Relaxed crystal structures

Li3Nb4VO12 (P1), relaxed in r2SCAN:
{"group": "P1", "cell": {"a": 5.133, "b": 5.55, "c": 7.532, "alpha": 95.63, "beta": 90.06, "gamma": 90.26}, "sites": [["Li", "1a", 0, 0, 0], ["Li", "1a", 0.0038, 0.9992, 0.5033], ["Li", "1a", 0.4986, 0.5054, 0.5044], ["Nb", "1a", 0.0051, 0.5643, 0.709], ["Nb", "1a", 0.4969, 0.0722, 0.2227], ["Nb", "1a", 0.5087, 0.0654, 0.7165], ["Nb", "1a", 0.9961, 0.5796, 0.2152], ["V", "1a", 0.4977, 0.4607, 0.023], ["O", "1a", 0.1378, 0.6031, 0.9555], ["O", "1a", 0.1741, 0.9072, 0.265], ["O", "1a", 0.1951, 0.2859, 0.6339], ["O", "1a", 0.3027, 0.7868, 0.6393], ["O", "1a", 0.3235, 0.4106, 0.2683], ["O", "1a", 0.3619, 0.1082, 0.9579], ["O", "1a", 0.6302, 0.1008, 0.4615], ["O", "1a", 0.6763, 0.4195, 0.774], ["O", "1a", 0.6818, 0.7749, 0.1321], ["O", "1a", 0.8071, 0.2778, 0.1325], ["O", "1a", 0.8198, 0.9134, 0.7669], ["O", "1a", 0.8702, 0.6015, 0.459]]}

Ba3CoNb2O9 (P-3m1), relaxed in r2SCAN+U:
{"group": "P-3m1", "cell": {"a": 5.784, "c": 7.114}, "sites": [["Ba", "1a", 0, 0, 0], ["Ba", "2d", "1/3", "2/3", 0.3357], ["Co", "1b", 0, 0, 0.5], ["Nb", "2d", "1/3", "2/3", 0.8227], ["O", "3e", 0.5, 0, 0], ["O", "6i", 0.1722, 0.8278, 0.6753]]}

MnNb3O6 (C2/m), relaxed in r2SCAN:
{"group": "C2/m", "cell": {"a": 9.658, "b": 10.143, "c": 6.545, "beta": 132.62}, "sites": [["Mn", "4i", 0.0276, 0, 0.2765], ["Nb", "4i", 0.4994, 0, 0.1971], ["Nb", "8j", 0.2217, 0.2761, 0.2192], ["O", "4g", 0, 0.1493, 0], ["O", "4h", 0, 0.1453, 0.5], ["O", "8j", 0.1899, 0.3633, 0.9121], ["O", "8j", 0.199, 0.3665, 0.4739]]}

NbMoO4 (Cmmm), relaxed in r2SCAN:
{"group": "Cmmm", "cell": {"a": 6.778, "b": 6.788, "c": 3.066}, "sites": [["Nb", "2a", 0, 0, 0], ["Mo", "2c", 0.5, 0, 0.5], ["O", "4g", 0.2917, 0, 0], ["O", "4j", 0, 0.1927, 0.5]]}

CrNbO4 (Pbcn), relaxed in r2SCAN:
{"group": "Pbcn", "cell": {"a": 4.521, "b": 11.546, "c": 4.858}, "sites": [["Nb", "4c", 0, 0.1719, 0.25], ["Cr", "4c", 0, 0.436, 0.25], ["O", "8d", 0.2285, 0.3105, 0.0772], ["O", "8d", 0.2577, 0.0612, 0.0831]]}
